Relaxed surfaces of LaAu4 (I4/mmm)

Miller indices refer to the conventional cell with roughly a = 6.7 Å, c = 4.9 Å. A slab's termination, or an adsorbate's site, needn't be the most stable one. Unless it was free, the lattice is the bulk crystal's, which may come from another functional.

A (110) slab (8 Au and 2 La atoms), relaxed in RPBE:
10
Lattice="4.9934 0 0 2.4967 4.7867 0 0 0 23.2811" pbc="T T F"
Au 4.993 1.621 7.864
Au 2.497 3.166 7.864
La 2.497 0 9.282
Au 4.993 1.375 10.76
Au 2.497 3.411 10.76
Au 2.497 1.375 12.521
Au 4.993 3.411 12.521
La 0 0 13.999
Au 2.497 1.621 15.417
Au 4.993 3.166 15.417

A (110) slab with H added as an adsorbate (24 Au, 1 H and 6 La atoms), relaxed in RPBE with the first 15 atoms held:
31
Lattice="7.4901 4.7867 0 -7.4901 4.7867 0 0 0 23.2811" pbc="T T F"
Au 0 1.621 6.614
Au -2.497 3.166 6.614
Au 2.497 3.166 6.614
Au -2.497 6.408 6.614
Au 2.497 6.408 6.614
Au 0 7.952 6.614
La -4.993 4.787 8.032
La 0 4.787 8.032
La 4.993 4.787 8.032
Au 0 1.375 9.51
Au -2.497 3.411 9.51
Au 2.497 3.411 9.51
Au -2.497 6.162 9.51
Au 2.497 6.162 9.51
Au 0 8.198 9.51
Au 0 5.98 11.143
Au -4.989 3.425 11.259
Au 4.989 3.425 11.259
Au -4.98 6.176 11.289
Au 4.98 6.176 11.289
Au 0 3.142 11.608
La -2.477 4.787 12.753
La 2.477 4.787 12.753
La 0 9.558 12.752
Au 0 6.551 14.04
Au -4.956 3.208 14.165
Au 4.956 3.208 14.165
Au -4.917 6.3 14.184
Au 4.917 6.3 14.184
Au 0 3.134 14.341
H 0 3.136 15.953

A (110) slab with H added as an adsorbate (24 Au, 1 H and 6 La atoms), relaxed in RPBE with the first 15 atoms held:
31
Lattice="7.4901 4.7867 0 -7.4901 4.7867 0 0 0 23.2811" pbc="T T F"
Au 0 1.621 6.614
Au -2.497 3.166 6.614
Au 2.497 3.166 6.614
Au -2.497 6.408 6.614
Au 2.497 6.408 6.614
Au 0 7.952 6.614
La -4.993 4.787 8.032
La 0 4.787 8.032
La 4.993 4.787 8.032
Au 0 1.375 9.51
Au -2.497 3.411 9.51
Au 2.497 3.411 9.51
Au -2.497 6.162 9.51
Au 2.497 6.162 9.51
Au 0 8.198 9.51
Au -5.052 3.412 11.282
Au 0.058 3.412 11.282
Au 4.993 3.403 11.269
Au -5.052 6.162 11.282
Au 0.058 6.162 11.282
Au 4.993 6.171 11.269
La -2.497 4.787 12.693
La 2.598 4.787 12.822
La 7.389 4.787 12.822
Au -2.497 1.815 14.179
Au -5.017 3.245 14.174
Au 0.023 3.245 14.174
Au -5.017 6.329 14.174
Au 0.023 6.329 14.174
Au -2.497 7.759 14.179
H 4.993 4.787 14.603

A (110) slab with H added as an adsorbate (24 Au, 1 H and 6 La atoms), relaxed in RPBE with the first 15 atoms held:
31
Lattice="7.4901 4.7867 0 -7.4901 4.7867 0 0 0 23.2811" pbc="T T F"
Au 0 1.621 6.614
Au -2.497 3.166 6.614
Au 2.497 3.166 6.614
Au -2.497 6.408 6.614
Au 2.497 6.408 6.614
Au 0 7.952 6.614
La -4.993 4.787 8.032
La 0 4.787 8.032
La 4.993 4.787 8.032
Au 0 1.375 9.51
Au -2.497 3.411 9.51
Au 2.497 3.411 9.51
Au -2.497 6.162 9.51
Au 2.497 6.162 9.51
Au 0 8.198 9.51
Au -5.021 3.412 11.273
Au 0 3.417 11.27
Au 5.027 3.402 11.286
Au -5.021 6.161 11.273
Au 0 6.156 11.27
Au 5.027 6.171 11.286
La -2.545 4.787 12.746
La 2.558 4.787 12.737
La 7.487 4.787 12.774
Au 2.427 1.838 14.128
Au 2.427 7.736 14.128
Au -2.421 1.666 14.216
Au -0.114 3.3 14.188
Au -0.114 6.273 14.188
Au -2.421 7.907 14.216
H 4.424 4.787 14.68

A (110) slab (24 Au and 6 La atoms), relaxed in RPBE with the first 15 atoms held:
30
Lattice="7.4901 4.7867 0 -7.4901 4.7867 0 0 0 23.2811" pbc="T T F"
Au 0 1.621 6.614
Au -2.497 3.166 6.614
Au 2.497 3.166 6.614
Au -2.497 6.408 6.614
Au 2.497 6.408 6.614
Au 0 7.952 6.614
La -4.993 4.787 8.032
La 0 4.787 8.032
La 4.993 4.787 8.032
Au 0 1.375 9.51
Au -2.497 3.411 9.51
Au 2.497 3.411 9.51
Au -2.497 6.162 9.51
Au 2.497 6.162 9.51
Au 0 8.198 9.51
Au -4.994 3.407 11.277
Au 0 3.387 11.301
Au 4.994 3.407 11.277
Au 0 6.145 11.262
Au -4.981 6.158 11.271
Au 4.981 6.158 11.271
La 0 0.006 12.755
La -2.488 4.775 12.765
La 2.488 4.775 12.765
Au 0 6.459 14.149
Au 0 3.082 14.172
Au -4.981 3.188 14.177
Au 4.981 3.188 14.177
Au -4.971 6.377 14.176
Au 4.971 6.377 14.176

A (110) slab with CO added as an adsorbate (24 Au, 1 C, 6 La and 1 O atoms), relaxed in RPBE with the first 15 atoms held:
32
Lattice="7.4901 4.7867 0 -7.4901 4.7867 0 0 0 23.2811" pbc="T T F"
Au 0 1.621 6.614
Au -2.497 3.166 6.614
Au 2.497 3.166 6.614
Au -2.497 6.408 6.614
Au 2.497 6.408 6.614
Au 0 7.952 6.614
La -4.993 4.787 8.032
La 0 4.787 8.032
La 4.993 4.787 8.032
Au 0 1.375 9.51
Au -2.497 3.411 9.51
Au 2.497 3.411 9.51
Au -2.497 6.162 9.51
Au 2.497 6.162 9.51
Au 0 8.198 9.51
Au -5.036 3.413 11.28
Au -0.006 3.406 11.283
Au 5.038 3.415 11.277
Au -5.034 6.163 11.283
Au -0.007 6.161 11.277
Au 5.04 6.165 11.285
La -2.539 4.781 12.717
La 2.53 4.784 12.706
La -7.483 4.785 12.922
Au -2.455 1.758 14.161
Au 2.457 1.808 14.154
Au -0.012 3.313 14.201
Au -0.012 6.254 14.196
Au -2.456 7.802 14.154
Au 2.458 7.752 14.151
C -7.455 4.772 15.675
O -7.443 4.765 16.821

A (110) slab with CO added as an adsorbate (24 Au, 1 C, 6 La and 1 O atoms), relaxed in RPBE with the first 15 atoms held:
32
Lattice="7.4901 4.7867 0 -7.4901 4.7867 0 0 0 23.2811" pbc="T T F"
Au 0 1.621 6.614
Au -2.497 3.166 6.614
Au 2.497 3.166 6.614
Au -2.497 6.408 6.614
Au 2.497 6.408 6.614
Au 0 7.952 6.614
La -4.993 4.787 8.032
La 0 4.787 8.032
La 4.993 4.787 8.032
Au 0 1.375 9.51
Au -2.497 3.411 9.51
Au 2.497 3.411 9.51
Au -2.497 6.162 9.51
Au 2.497 6.162 9.51
Au 0 8.198 9.51
Au 5.004 5.917 11.104
Au -4.975 6.145 11.24
Au -5.006 3.405 11.262
Au -0.015 3.406 11.261
Au -0.025 6.15 11.251
Au -2.473 7.855 11.735
La -2.524 4.687 12.729
La -7.447 4.805 12.687
La 2.477 4.79 12.659
Au -2.449 1.62 14.023
Au 2.485 1.743 14.11
Au 2.461 7.756 14.133
Au -0.014 3.199 14.173
Au -0.023 6.242 14.169
Au -2.437 8 14.437
C 5.117 3.402 16.442
O 5.18 3.618 17.568
